Relaxed structures: R-3c LaAlO3(11-20) on I-42d CuBS2(101)

2 cells of LaAlO3(11-20) on 3 of CuBS2(101), with [1-102] along [1-3-1]; the film is strained by −1.3% and −3.6% in the plane and +1.2% along its normal. The learned potential PET-MAD placed the film on the substrate, for up to three pairs of terminations. DFT then relaxed up to 6 Å on each side of the interface, with the rest of the substrate held and the rest of the film rigid, and the same atoms of each slab alone.

The interface (28 Al, 30 B, 30 Cu, 28 La, 84 O and 60 S atoms), relaxed in r2SCAN+rVV10:
260
Lattice="7.4615 5.1469 0 -7.4615 5.1469 0 0 0 53.76" pbc="T T F"
S -3.763 3.147 6.678
S 1.211 3.147 6.678
S -1.276 8.294 6.678
S -1.509 1.064 7.307
S -3.996 6.211 7.307
S 0.979 6.211 7.307
B -4.706 4.503 7.495
B 0.268 4.503 7.495
B 5.242 4.503 7.495
B -2.511 2.561 7.983
B 2.464 2.561 7.983
B -0.024 7.708 7.983
S -1.321 4.152 8.325
S 3.653 4.152 8.325
S 1.166 9.299 8.325
Cu -0.063 0.728 9.053
Cu -2.55 5.875 9.053
Cu 2.424 5.875 9.053
S 1.515 2.241 9.641
S -0.972 7.388 9.641
S 4.003 7.388 9.641
Cu -4.967 3.855 10.134
Cu 0.007 3.855 10.134
Cu 4.981 3.855 10.134
S -3.734 5.572 10.948
S 1.241 5.572 10.948
S 6.215 5.572 10.948
B -2.49 1.873 11.266
B 2.484 1.873 11.266
B -0.003 7.02 11.266
S -1.506 3.468 11.802
S 3.468 3.468 11.802
S 0.981 8.615 11.802
B -2.487 5.055 12.346
B 2.487 5.055 12.346
B 0 10.202 12.346
S 1.244 1.368 12.661
S -1.244 6.515 12.661
S 3.731 6.515 12.661
Cu 0 3.083 13.435
Cu -2.487 8.229 13.435
Cu 2.487 8.229 13.435
S -3.468 4.67 13.979
S 1.506 4.67 13.979
S 6.481 4.67 13.979
Cu -4.974 6.257 14.524
Cu 0 6.257 14.524
Cu 4.974 6.257 14.524
S -1.244 2.824 15.298
S 3.731 2.824 15.298
S 1.244 7.971 15.298
B -2.487 4.284 15.613
B 2.487 4.284 15.613
B 0 9.431 15.613
S 0.981 0.725 16.157
S -1.507 5.872 16.157
S 3.468 5.872 16.157
B 0 2.312 16.701
B -2.487 7.459 16.701
B 2.487 7.459 16.701
S -3.731 3.772 17.015
S 1.244 3.772 17.015
S -1.244 8.919 17.015
Cu -4.974 5.486 17.79
Cu 0 5.486 17.79
Cu 4.974 5.486 17.79
S -0.981 1.927 18.334
S -3.468 7.074 18.334
S 1.507 7.074 18.334
Cu -2.487 3.514 18.879
Cu 2.487 3.514 18.879
Cu 0 8.661 18.879
S -6.218 5.228 19.653
S -1.244 5.228 19.653
S 3.731 5.228 19.653
B 0 1.541 19.968
B -2.487 6.688 19.968
B 2.487 6.688 19.968
S -3.994 3.128 20.512
S 0.981 3.128 20.512
S -1.506 8.275 20.512
B -4.974 4.716 21.056
B 0 4.716 21.056
B 4.974 4.716 21.056
S -1.244 1.029 21.37
S -3.731 6.176 21.37
S 1.244 6.176 21.37
Cu -2.487 2.743 22.145
Cu 2.487 2.743 22.145
Cu 0 7.89 22.145
S -5.97 4.341 22.678
S -0.973 4.349 22.68
S 4.005 4.323 22.7
Cu -0.059 0.734 23.255
Cu -2.536 5.891 23.277
Cu 2.427 5.854 23.256
S 3.677 7.598 23.927
S 1.213 2.455 23.96
S -1.232 7.588 24.008
B -5.009 3.913 24.305
B 0.005 3.926 24.3
B 4.987 3.914 24.331
S -4.057 5.506 24.913
S 5.965 5.483 24.938
S 1.028 5.468 24.978
B -2.572 1.935 25.323
B 2.38 1.958 25.397
B 0.015 7.112 25.427
S -1.313 3.426 25.608
S 3.69 3.396 25.7
S 1.186 8.627 25.703
Cu -2.283 5.377 26.195
Cu 2.465 5.051 26.707
Cu 7.35 5.175 26.766
S 4.052 6.742 26.973
S 1.551 1.661 27.092
S -0.743 6.722 27.16
Cu -4.716 3.288 27.271
Cu 0.016 3.123 27.371
Cu -2.522 7.97 27.368
O 6.671 4.607 28.631
O -0.785 4.275 28.691
O 2.723 4.537 28.715
O -4.587 4.478 28.775
O -2.742 8.087 29.419
La -2.678 5.508 29.565
La 4.723 5.595 29.589
La 0.949 5.578 29.702
O -2.725 2.934 29.832
La -6.425 5.587 29.76
Al -0.862 8.31 29.798
Al 2.87 3.129 29.877
O 0.998 8.086 29.863
Al -0.874 3.086 30
Al 2.896 8.254 29.966
O 1.025 2.934 30.057
O -4.402 6.753 30.933
O 2.909 6.745 30.98
O -1.004 6.844 30.983
O -0.939 1.651 31.078
O -0.99 9.398 31.224
O 3.036 4.187 31.319
O -0.962 4.277 31.295
O -4.541 4.183 31.381
O -6.448 5.623 32.365
O 0.999 5.613 32.352
Al -4.579 5.611 32.511
Al -0.867 5.604 32.512
Al 2.874 5.604 32.493
Al 6.598 5.592 32.502
La -2.704 8.154 32.538
La 0.992 8.176 32.525
La -2.718 3.008 32.554
La 1.005 3.044 32.562
O -2.724 5.628 32.692
O 4.735 5.64 32.688
O -4.678 6.982 33.775
O 2.769 6.979 33.774
O -0.763 1.738 33.879
O -0.76 4.32 33.886
O -0.762 6.892 33.864
O -0.76 9.455 33.86
O -4.682 4.415 33.985
O 2.773 4.407 33.963
O -2.723 3.035 35.099
O -2.723 8.182 35.099
Al -0.858 3.034 35.232
Al 2.872 3.034 35.232
La -6.458 5.607 35.242
La -2.726 5.607 35.222
La 1.004 5.607 35.242
La 4.735 5.607 35.222
Al -0.858 8.181 35.232
Al 2.872 8.181 35.232
O 1.007 3.035 35.364
O 1.007 8.182 35.364
O -0.943 4.385 36.52
O -4.504 6.83 36.52
O 2.957 6.83 36.52
O -0.943 9.531 36.52
O -0.942 1.812 36.65
O -4.504 4.255 36.651
O 2.958 4.255 36.651
O -0.942 6.959 36.65
O -6.454 5.609 37.806
O 1.007 5.609 37.806
La -2.727 3.034 37.948
La 1.005 3.034 37.929
Al -4.589 5.607 37.939
Al -0.858 5.608 37.938
Al 2.872 5.607 37.939
Al 6.603 5.608 37.938
La -2.727 8.18 37.948
La 1.005 8.181 37.929
O -2.724 5.609 38.071
O 4.738 5.609 38.071
O -0.773 4.257 39.227
O -4.673 6.958 39.227
O 2.788 6.958 39.227
O -0.773 9.404 39.227
O -0.773 1.682 39.358
O -4.673 4.386 39.357
O 2.788 4.386 39.357
O -0.773 6.829 39.358
O -2.723 3.035 40.512
O -2.723 8.182 40.512
Al -0.858 3.034 40.645
Al 2.872 3.034 40.645
La -2.726 5.607 40.636
La 4.735 5.607 40.636
Al -0.858 8.181 40.645
Al 2.872 8.181 40.645
La -6.458 5.607 40.655
La 1.004 5.607 40.655
O 1.007 3.035 40.777
O 1.007 8.182 40.777
O -0.931 4.405 41.901
O -0.931 9.552 41.901
O -4.509 4.319 41.986
O 2.952 4.319 41.986
O -4.506 6.887 41.988
O 2.955 6.887 41.988
O -0.942 1.822 42.072
O -0.942 6.969 42.072
O -6.455 5.636 43.235
O 1.007 5.636 43.235
La -2.736 3.021 43.339
La 1.017 3.012 43.307
La -2.736 8.168 43.339
La 1.017 8.159 43.307
Al -4.586 5.608 43.354
Al -0.86 5.617 43.356
Al 2.876 5.608 43.354
Al 6.601 5.617 43.356
O -2.722 5.602 43.458
O 4.739 5.602 43.458
O -0.784 4.203 44.527
O -0.784 9.35 44.527
O -4.668 4.253 44.58
O 2.794 4.253 44.58
O -0.805 1.674 44.847
O -0.805 6.821 44.847
O -4.637 6.87 44.788
O 2.825 6.87 44.788
Al -0.835 3.156 45.989
Al 2.852 3.169 46.006
Al -0.835 8.303 45.989
Al 2.852 8.316 46.006
O -2.729 2.884 46.133
La -2.726 5.544 46.103
La 4.735 5.544 46.103
O -2.729 8.031 46.133
La -6.45 5.545 46.154
La 1.012 5.545 46.154
O 1.013 2.857 46.294
O 1.013 8.004 46.294
O -4.569 4.627 47.126
O -0.877 4.614 47.093
O 2.893 4.627 47.126
O 6.585 4.614 47.093

The strained slab of R-3c LaAlO3(11-20) alone (28 Al, 28 La and 84 O atoms), relaxed in r2SCAN+rVV10:
140
Lattice="7.4615 5.1469 0 -7.4615 5.1469 0 0 0 32" pbc="T T F"
O -4.607 4.62 6.834
O -0.823 4.628 6.799
O 2.854 4.62 6.834
O 6.639 4.628 6.799
O -2.712 2.881 7.63
O -2.712 8.028 7.63
La -2.712 5.573 7.725
La 4.75 5.573 7.725
O 1.009 2.904 7.819
La -6.451 5.575 7.807
La 1.011 5.574 7.807
O 1.009 8.051 7.819
Al -4.557 3.178 7.939
Al -0.876 3.191 7.924
Al 2.905 3.177 7.939
Al -0.875 8.338 7.923
O -0.916 1.733 9.12
O -4.517 6.834 9.064
O 2.944 6.834 9.064
O -0.916 6.88 9.12
O -0.944 4.267 9.346
O -0.944 9.414 9.346
O -4.502 4.218 9.401
O 2.96 4.218 9.401
O -6.448 5.622 10.443
O 1.013 5.622 10.443
La -2.707 3.026 10.609
La 1.003 3.041 10.583
Al -4.585 5.633 10.569
Al -0.852 5.622 10.57
Al 2.876 5.633 10.569
Al 6.61 5.622 10.57
La -2.708 8.173 10.61
La 1.003 8.188 10.583
O -2.72 5.653 10.708
O 4.742 5.653 10.708
O -4.676 6.992 11.847
O 2.785 6.992 11.847
O -0.763 1.76 11.934
O -0.764 4.336 11.942
O -0.763 6.907 11.935
O -0.764 9.483 11.942
O -4.666 4.425 12.032
O 2.796 4.425 12.032
O -2.718 3.05 13.16
O -2.718 8.197 13.16
Al -0.853 3.049 13.293
Al 2.878 3.05 13.292
La -6.452 5.622 13.302
La -2.72 5.622 13.283
La 1.01 5.622 13.302
La 4.741 5.622 13.283
Al -0.852 8.196 13.293
Al 2.878 8.196 13.292
O 1.013 3.05 13.425
O 1.013 8.197 13.425
O -0.937 4.4 14.581
O -4.498 6.846 14.58
O 2.963 6.846 14.58
O -0.937 9.547 14.581
O -0.937 1.828 14.711
O -4.498 4.271 14.711
O 2.964 4.271 14.711
O -0.936 6.974 14.711
O -6.448 5.624 15.866
O 1.013 5.624 15.866
La -2.721 3.049 16.009
La 1.011 3.049 15.989
Al -4.583 5.623 15.999
Al -0.853 5.623 15.999
Al 2.878 5.623 15.999
Al 6.609 5.623 15.999
La -2.721 8.196 16.009
La 1.011 8.196 15.989
O -2.718 5.624 16.131
O 4.744 5.624 16.131
O -0.767 4.272 17.287
O -4.667 6.973 17.287
O 2.794 6.973 17.287
O -0.767 9.419 17.287
O -0.767 1.697 17.418
O -4.667 4.401 17.417
O 2.794 4.401 17.417
O -0.767 6.844 17.418
O -2.718 3.05 18.573
O -2.718 8.197 18.573
Al -0.853 3.049 18.706
Al 2.878 3.05 18.705
La -6.452 5.622 18.715
La -2.72 5.622 18.696
La 1.01 5.622 18.715
La 4.741 5.622 18.696
Al -0.852 8.196 18.706
Al 2.878 8.196 18.705
O 1.013 3.05 18.838
O 1.013 8.197 18.838
O -4.503 4.335 20.047
O 2.958 4.335 20.047
O -0.926 4.42 19.961
O -4.5 6.902 20.048
O 2.961 6.902 20.048
O -0.925 9.567 19.961
O -0.936 1.837 20.133
O -0.936 6.984 20.133
O -6.449 5.652 21.295
O 1.013 5.652 21.295
La -2.73 3.037 21.4
La 1.023 3.027 21.368
Al -4.58 5.624 21.414
Al -0.854 5.633 21.416
Al 2.882 5.624 21.414
Al 6.607 5.633 21.416
La -2.73 8.184 21.4
La 1.023 8.174 21.368
O -2.716 5.617 21.518
O 4.745 5.617 21.518
O -0.778 4.219 22.588
O -4.662 4.268 22.64
O 2.8 4.268 22.64
O -0.778 9.366 22.588
O -4.631 6.885 22.848
O 2.83 6.885 22.848
O -0.799 1.69 22.908
O -0.799 6.837 22.908
Al -0.829 3.171 24.05
Al -0.829 8.318 24.05
Al -4.604 3.185 24.066
Al 2.858 3.185 24.066
O -2.724 2.9 24.194
La -6.444 5.56 24.214
La -2.721 5.559 24.163
La 1.018 5.56 24.214
La 4.741 5.559 24.163
O -2.723 8.046 24.194
O 1.019 2.872 24.354
O 1.019 8.019 24.354
O -4.563 4.642 25.187
O -0.871 4.63 25.153
O 2.898 4.642 25.187
O 6.591 4.63 25.153

The interface (28 Al, 30 B, 30 Cu, 28 La, 84 O and 60 S atoms), relaxed in r2SCAN+rVV10:
260
Lattice="7.4615 5.1469 0 -7.4615 5.1469 0 0 0 53.76" pbc="T T F"
S -5.622 5.088 6.68
S -0.648 5.088 6.68
S 4.327 5.088 6.68
Cu -2.4 3.954 6.831
Cu 2.574 3.954 6.831
Cu 0.087 9.101 6.831
Cu 0.241 1.209 7.652
Cu -2.246 6.356 7.652
Cu 2.728 6.356 7.652
S -3.783 3.138 8.201
S 1.191 3.138 8.201
S -1.296 8.284 8.201
B -5.02 4.648 8.447
B -0.045 4.648 8.447
B 4.929 4.648 8.447
S -1.505 1.075 9.018
S -3.992 6.222 9.018
S 0.982 6.222 9.018
B -2.477 2.661 9.579
B 2.497 2.661 9.579
B 0.01 7.808 9.579
S -1.253 4.126 9.889
S 3.721 4.126 9.889
S 1.234 9.273 9.889
Cu -0.012 0.695 10.661
Cu -2.5 5.842 10.661
Cu 2.475 5.842 10.661
S 1.515 2.265 11.204
S -0.972 7.412 11.204
S 4.002 7.412 11.204
Cu -4.974 3.853 11.748
Cu 0 3.853 11.748
Cu 4.974 3.853 11.748
S -3.731 5.567 12.523
S 1.244 5.567 12.523
S 6.218 5.567 12.523
B -2.487 1.881 12.837
B 2.487 1.881 12.837
B 0 7.027 12.837
S -1.506 3.468 13.381
S 3.468 3.468 13.381
S 0.981 8.615 13.381
B -2.487 5.055 13.926
B 2.487 5.055 13.926
B 0 10.202 13.926
S 1.244 1.368 14.24
S -1.244 6.515 14.24
S 3.731 6.515 14.24
Cu 0 3.083 15.014
Cu -2.487 8.229 15.014
Cu 2.487 8.229 15.014
S -3.468 4.67 15.559
S 1.506 4.67 15.559
S 6.481 4.67 15.559
Cu -4.974 6.257 16.103
Cu 0 6.257 16.103
Cu 4.974 6.257 16.103
S -1.244 2.824 16.878
S 3.731 2.824 16.878
S 1.244 7.971 16.878
B -2.487 4.284 17.192
B 2.487 4.284 17.192
B 0 9.431 17.192
S 0.981 0.725 17.736
S -1.507 5.872 17.736
S 3.468 5.872 17.736
B 0 2.312 18.281
B -2.487 7.459 18.281
B 2.487 7.459 18.281
S -3.731 3.772 18.595
S 1.244 3.772 18.595
S -1.244 8.919 18.595
Cu -4.974 5.486 19.369
Cu 0 5.486 19.369
Cu 4.974 5.486 19.369
S -0.981 1.927 19.914
S -3.468 7.074 19.914
S 1.507 7.074 19.914
Cu -2.487 3.514 20.458
Cu 2.487 3.514 20.458
Cu 0 8.661 20.458
S -6.218 5.228 21.233
S -1.244 5.228 21.233
S 3.731 5.228 21.233
B 0 1.541 21.547
B -2.487 6.688 21.547
B 2.487 6.688 21.547
S -3.994 3.128 22.091
S 0.981 3.128 22.091
S -1.506 8.275 22.091
B -4.99 4.714 22.617
B 0.004 4.729 22.64
B 4.968 4.709 22.634
S -1.254 1.025 22.955
S -3.737 6.176 22.958
S 1.243 6.186 22.959
Cu -2.466 2.748 23.724
Cu 2.453 2.739 23.803
Cu -0.078 7.85 23.794
S -6.013 4.328 24.181
S 4.021 4.324 24.27
S -0.977 4.354 24.264
Cu 2.535 5.929 24.785
Cu -2.431 5.969 24.814
Cu -0.122 0.699 24.873
S 1.096 2.428 25.563
S 3.736 7.678 25.556
S -1.231 7.605 25.731
B -5 3.995 25.753
B -0.016 4.031 25.92
B 5.007 3.983 25.944
B 2.677 2.101 26.365
S -4.033 5.551 26.381
S 1.118 5.485 26.451
S 5.902 5.53 26.598
B -2.638 2.019 27.111
B 0.209 7.083 27.122
S 1.251 8.719 27.131
S 3.629 3.499 27.197
S -1.209 3.564 27.33
O 4.175 6.948 28.339
O -0.026 6.781 28.483
O 0.165 1.191 28.849
O -3.342 6.285 28.908
La -5.346 5.333 29.331
La 2.117 5.324 29.514
O 2.099 2.761 29.594
La 5.846 5.368 29.749
La -1.609 5.343 29.811
O 2.102 7.812 29.788
Al 0.264 2.627 29.901
Al -3.5 2.716 29.927
Al -3.507 7.772 29.877
Al 0.235 7.881 29.931
O -1.641 8.114 29.939
O -1.628 2.861 30.064
O 3.761 4.146 30.929
O 0.455 4.206 30.865
O 0.383 9.361 30.948
O -3.639 4.151 31.016
O 3.912 6.598 31.136
O 0.236 6.692 31.239
O 0.292 1.657 31.421
O -3.518 6.772 31.383
O 5.824 5.256 32.336
O -1.614 5.241 32.364
Al 0.253 0.185 32.493
La 2.121 2.763 32.503
Al -3.504 5.34 32.504
Al 0.251 5.316 32.478
Al 3.952 5.318 32.455
La 2.109 7.93 32.49
La -1.636 2.726 32.564
O 2.097 5.353 32.642
La -1.64 7.886 32.551
O -5.357 5.329 32.698
O 0.173 3.943 33.748
O -3.422 4.023 33.849
O 4.04 4.027 33.829
O 4.068 6.61 33.82
O 0.167 9.091 33.755
O 0.134 6.527 33.923
O -3.363 6.58 33.905
O 0.114 1.351 33.983
O 2.103 2.738 35.079
O 2.103 7.885 35.079
Al -3.493 2.739 35.212
Al 0.237 2.739 35.211
Al 3.968 2.739 35.212
La -5.361 5.313 35.202
La -1.631 5.313 35.221
La 2.1 5.313 35.202
La 5.83 5.313 35.221
Al 0.237 7.886 35.211
O -1.628 2.738 35.343
O -1.628 7.885 35.343
O 0.322 4.09 36.499
O -3.578 6.536 36.5
O 3.884 6.536 36.5
O 0.322 9.237 36.499
O 0.323 1.518 36.63
O -3.578 3.961 36.63
O 3.884 3.961 36.63
O 0.323 6.665 36.63
O -1.628 5.312 37.785
O 5.834 5.312 37.785
Al 0.237 0.166 37.918
La -1.63 2.74 37.908
La 2.1 2.74 37.928
Al -3.493 5.312 37.918
Al 0.237 5.313 37.918
Al 3.968 5.313 37.918
La -1.63 7.887 37.908
La 2.1 7.887 37.928
O -5.359 5.312 38.05
O 2.103 5.312 38.05
O 0.153 3.962 39.206
O -3.408 6.663 39.206
O 4.053 6.663 39.206
O 0.153 9.109 39.206
O 0.153 1.387 39.336
O -3.408 4.091 39.337
O 4.053 4.091 39.337
O 0.153 6.534 39.336
O 2.103 2.738 40.492
O 2.103 7.885 40.492
Al -3.493 2.739 40.625
Al 0.237 2.739 40.624
Al 3.968 2.739 40.625
La -5.361 5.313 40.615
La -1.631 5.313 40.634
La 2.1 5.313 40.615
La 5.83 5.313 40.634
Al 0.237 7.886 40.624
O -1.628 2.738 40.757
O -1.628 7.885 40.757
O -3.566 6.516 41.88
O 3.895 6.516 41.88
O 0.317 1.454 41.966
O 0.32 4.033 41.967
O 0.317 6.601 41.966
O 0.32 9.18 41.967
O -3.577 3.952 42.051
O 3.884 3.952 42.051
O -1.628 5.284 43.214
O 5.833 5.284 43.214
Al 0.241 0.165 43.333
La -1.618 2.762 43.286
La 2.09 2.752 43.319
Al -3.495 5.303 43.335
Al 0.241 5.312 43.333
Al 3.966 5.303 43.335
La -1.618 7.909 43.286
La 2.09 7.899 43.319
O -5.357 5.318 43.437
O 2.104 5.318 43.437
O -3.419 6.717 44.506
O 4.042 6.717 44.506
O 0.159 1.52 44.559
O 0.159 6.667 44.559
O -3.44 4.099 44.827
O 0.189 4.05 44.767
O 4.022 4.099 44.827
O 0.189 9.197 44.767
Al -3.47 2.617 45.968
Al 0.217 2.604 45.985
Al -3.47 7.764 45.968
Al 0.217 7.751 45.985
O 2.097 2.889 46.113
La -5.362 5.377 46.082
La -1.623 5.375 46.133
La 2.1 5.377 46.082
La 5.838 5.375 46.133
O 2.097 8.036 46.113
O -1.622 2.916 46.273
O -1.622 8.063 46.273
O 0.258 1.147 47.106
O -3.512 6.306 47.072
O 0.258 6.294 47.106
O 3.95 6.306 47.072

The interface (28 Al, 30 B, 30 Cu, 28 La, 84 O and 60 S atoms), relaxed in r2SCAN+rVV10:
260
Lattice="7.4615 5.1469 0 -7.4615 5.1469 0 0 0 53.76" pbc="T T F"
S -3.763 3.147 6.545
S 1.211 3.147 6.545
S -1.276 8.294 6.545
S -1.509 1.064 7.174
S -3.996 6.211 7.174
S 0.979 6.211 7.174
B -4.706 4.503 7.362
B 0.268 4.503 7.362
B 5.242 4.503 7.362
B -2.511 2.561 7.85
B 2.464 2.561 7.85
B -0.024 7.708 7.85
S -1.321 4.152 8.192
S 3.653 4.152 8.192
S 1.166 9.299 8.192
Cu -0.063 0.728 8.92
Cu -2.55 5.875 8.92
Cu 2.424 5.875 8.92
S 1.515 2.241 9.508
S -0.972 7.388 9.508
S 4.003 7.388 9.508
Cu -4.967 3.855 10.001
Cu 0.007 3.855 10.001
Cu 4.981 3.855 10.001
S -3.734 5.572 10.815
S 1.241 5.572 10.815
S 6.215 5.572 10.815
B -2.49 1.873 11.133
B 2.484 1.873 11.133
B -0.003 7.02 11.133
S -1.506 3.468 11.669
S 3.468 3.468 11.669
S 0.981 8.615 11.669
B -2.487 5.055 12.213
B 2.487 5.055 12.213
B 0 10.202 12.213
S 1.244 1.368 12.527
S -1.244 6.515 12.527
S 3.731 6.515 12.527
Cu 0 3.083 13.302
Cu -2.487 8.229 13.302
Cu 2.487 8.229 13.302
S -3.468 4.67 13.846
S 1.506 4.67 13.846
S 6.481 4.67 13.846
Cu -4.974 6.257 14.391
Cu 0 6.257 14.391
Cu 4.974 6.257 14.391
S -1.244 2.824 15.165
S 3.731 2.824 15.165
S 1.244 7.971 15.165
B -2.487 4.284 15.479
B 2.487 4.284 15.479
B 0 9.431 15.479
S 0.981 0.725 16.024
S -1.507 5.872 16.024
S 3.468 5.872 16.024
B 0 2.312 16.568
B -2.487 7.459 16.568
B 2.487 7.459 16.568
S -3.731 3.772 16.882
S 1.244 3.772 16.882
S -1.244 8.919 16.882
Cu -4.974 5.486 17.657
Cu 0 5.486 17.657
Cu 4.974 5.486 17.657
S -0.981 1.927 18.201
S -3.468 7.074 18.201
S 1.507 7.074 18.201
Cu -2.487 3.514 18.746
Cu 2.487 3.514 18.746
Cu 0 8.661 18.746
S -6.218 5.228 19.52
S -1.244 5.228 19.52
S 3.731 5.228 19.52
B 0 1.541 19.834
B -2.487 6.688 19.834
B 2.487 6.688 19.834
S -3.994 3.128 20.379
S 0.981 3.128 20.379
S -1.506 8.275 20.379
B -4.974 4.716 20.923
B 0 4.716 20.923
B 4.974 4.716 20.923
S -1.244 1.029 21.237
S -3.731 6.176 21.237
S 1.244 6.176 21.237
Cu -2.487 2.743 22.012
Cu 2.487 2.743 22.012
Cu 0 7.89 22.012
S -5.972 4.368 22.533
S -0.988 4.331 22.567
S 3.998 4.306 22.574
Cu -2.536 5.893 23.149
Cu 2.472 5.853 23.075
Cu -0.098 0.746 23.173
S -1.243 7.607 23.834
S 3.671 7.626 23.77
S 1.216 2.451 23.863
B -4.976 3.952 24.135
B 0.003 3.912 24.193
B 4.957 3.9 24.23
S 1.068 5.429 24.744
S -4.039 5.535 24.804
S 5.843 5.511 24.823
B 0.086 7.074 25.154
B -2.712 1.97 25.253
B 2.383 2.011 25.33
S 1.244 8.606 25.479
S -1.333 3.374 25.584
S 3.682 3.412 25.672
Cu -2.226 5.354 26.032
Cu 0.182 0.191 26.071
Cu 2.35 5.058 26.643
S -0.596 6.72 26.825
S 3.786 6.795 26.841
S 1.602 1.692 27.05
Cu -2.536 7.66 27.185
Cu -0.497 2.308 27.318
Cu 2.542 8.481 27.395
O -5.414 4.524 28.806
O 2.014 4.793 28.752
O -1.59 1.768 28.891
O -1.976 6.88 28.99
La 0.111 5.836 29.646
La 3.886 5.856 29.695
La 0.181 0.621 29.805
O 0.141 3.318 29.865
La -3.685 5.772 29.908
O 0.07 8.364 29.901
O 3.825 3.32 30.019
Al 1.974 3.434 29.988
Al -1.677 3.117 30.102
O -3.55 3.22 30.09
Al -1.778 8.261 30.118
Al 1.966 8.451 30.086
O 1.926 1.824 31.023
O -1.672 4.72 31.034
O 5.762 4.718 31.02
O 1.927 6.915 31.011
O -5.537 4.379 31.506
O 1.921 4.391 31.505
O -1.637 2.128 31.564
O -1.731 7.299 31.597
O -3.623 5.806 32.535
O 3.855 5.833 32.531
Al 1.992 5.818 32.618
Al 5.714 5.825 32.641
La -3.593 3.228 32.681
La 0.145 3.266 32.687
La 3.823 3.27 32.663
Al -5.475 5.801 32.664
Al -1.751 5.829 32.651
La 0.112 8.383 32.707
O 0.128 0.657 32.754
O 0.119 5.835 32.772
O 2.053 2.058 33.891
O -1.815 4.421 33.884
O 5.645 4.421 33.879
O 2.057 7.211 33.88
O -5.398 4.638 34.14
O 2.066 4.642 34.129
O -1.825 1.835 34.152
O -1.83 6.979 34.163
O 0.119 3.245 35.241
O 0.119 8.392 35.241
La 0.117 0.673 35.364
Al -1.746 3.246 35.373
Al 1.984 3.246 35.374
La -3.615 5.82 35.383
La 0.117 5.82 35.364
La 3.847 5.82 35.383
Al -1.746 8.393 35.373
Al 1.984 8.393 35.374
O -3.612 3.245 35.506
O 3.85 3.245 35.506
O 1.9 1.895 36.662
O -1.661 4.596 36.661
O 5.8 4.596 36.661
O 1.9 7.042 36.662
O -1.661 2.025 36.792
O -5.561 4.468 36.792
O 1.9 4.468 36.792
O -1.661 7.171 36.792
O -3.611 5.818 37.947
O 3.85 5.818 37.947
La -3.614 3.246 38.071
La 0.116 3.247 38.09
La 3.847 3.246 38.071
Al -5.477 5.819 38.08
Al -1.746 5.819 38.08
Al 1.984 5.819 38.08
Al 5.715 5.819 38.08
La 0.116 8.393 38.09
O 0.119 0.671 38.212
O 0.119 5.818 38.212
O 2.07 2.023 39.368
O -1.831 4.469 39.368
O 5.631 4.469 39.368
O 2.069 7.17 39.368
O -1.83 1.894 39.498
O -5.392 4.598 39.499
O 2.07 4.598 39.499
O -1.83 7.041 39.498
O 0.119 3.245 40.654
O 0.119 8.392 40.654
La 0.117 0.673 40.777
Al -1.746 3.246 40.786
Al 1.984 3.246 40.787
La -3.615 5.82 40.797
La 0.117 5.82 40.777
La 3.847 5.82 40.797
Al -1.746 8.393 40.786
Al 1.984 8.393 40.787
O -3.612 3.245 40.919
O 3.85 3.245 40.919
O 1.91 1.847 42.014
O -1.67 4.643 42.015
O 5.792 4.643 42.015
O 1.91 6.994 42.014
O -1.677 2.059 42.248
O -5.544 4.431 42.248
O 1.918 4.431 42.248
O -1.677 7.206 42.248
O -3.612 5.819 43.396
O 3.85 5.819 43.396
La -3.614 3.247 43.455
La 0.116 3.248 43.484
La 3.847 3.247 43.455
Al -5.481 5.814 43.498
Al -1.742 5.825 43.497
Al 1.98 5.814 43.498
Al 5.719 5.825 43.497
La 0.116 8.395 43.484
O 0.119 0.672 43.588
O 0.119 5.819 43.588
O 2.037 2.094 44.615
O -1.799 4.397 44.615
O 5.663 4.397 44.615
O 2.037 7.241 44.615
O -1.793 1.858 45.076
O -5.428 4.635 45.075
O 2.033 4.635 45.075
O -1.793 7.005 45.076
Al 2.001 3.057 46.118
Al -1.761 3.435 46.119
Al 2.001 8.204 46.118
Al -1.761 8.582 46.119
O 0.12 3.247 46.204
O 0.12 8.394 46.204
La 0.117 0.674 46.26
O -3.612 3.245 46.338
O 3.85 3.245 46.338
La -3.613 5.821 46.323
La 0.117 5.821 46.26
La 3.848 5.821 46.323
O 1.96 1.64 47.26
O -1.725 4.851 47.26
O 5.736 4.851 47.26
O 1.96 6.787 47.26
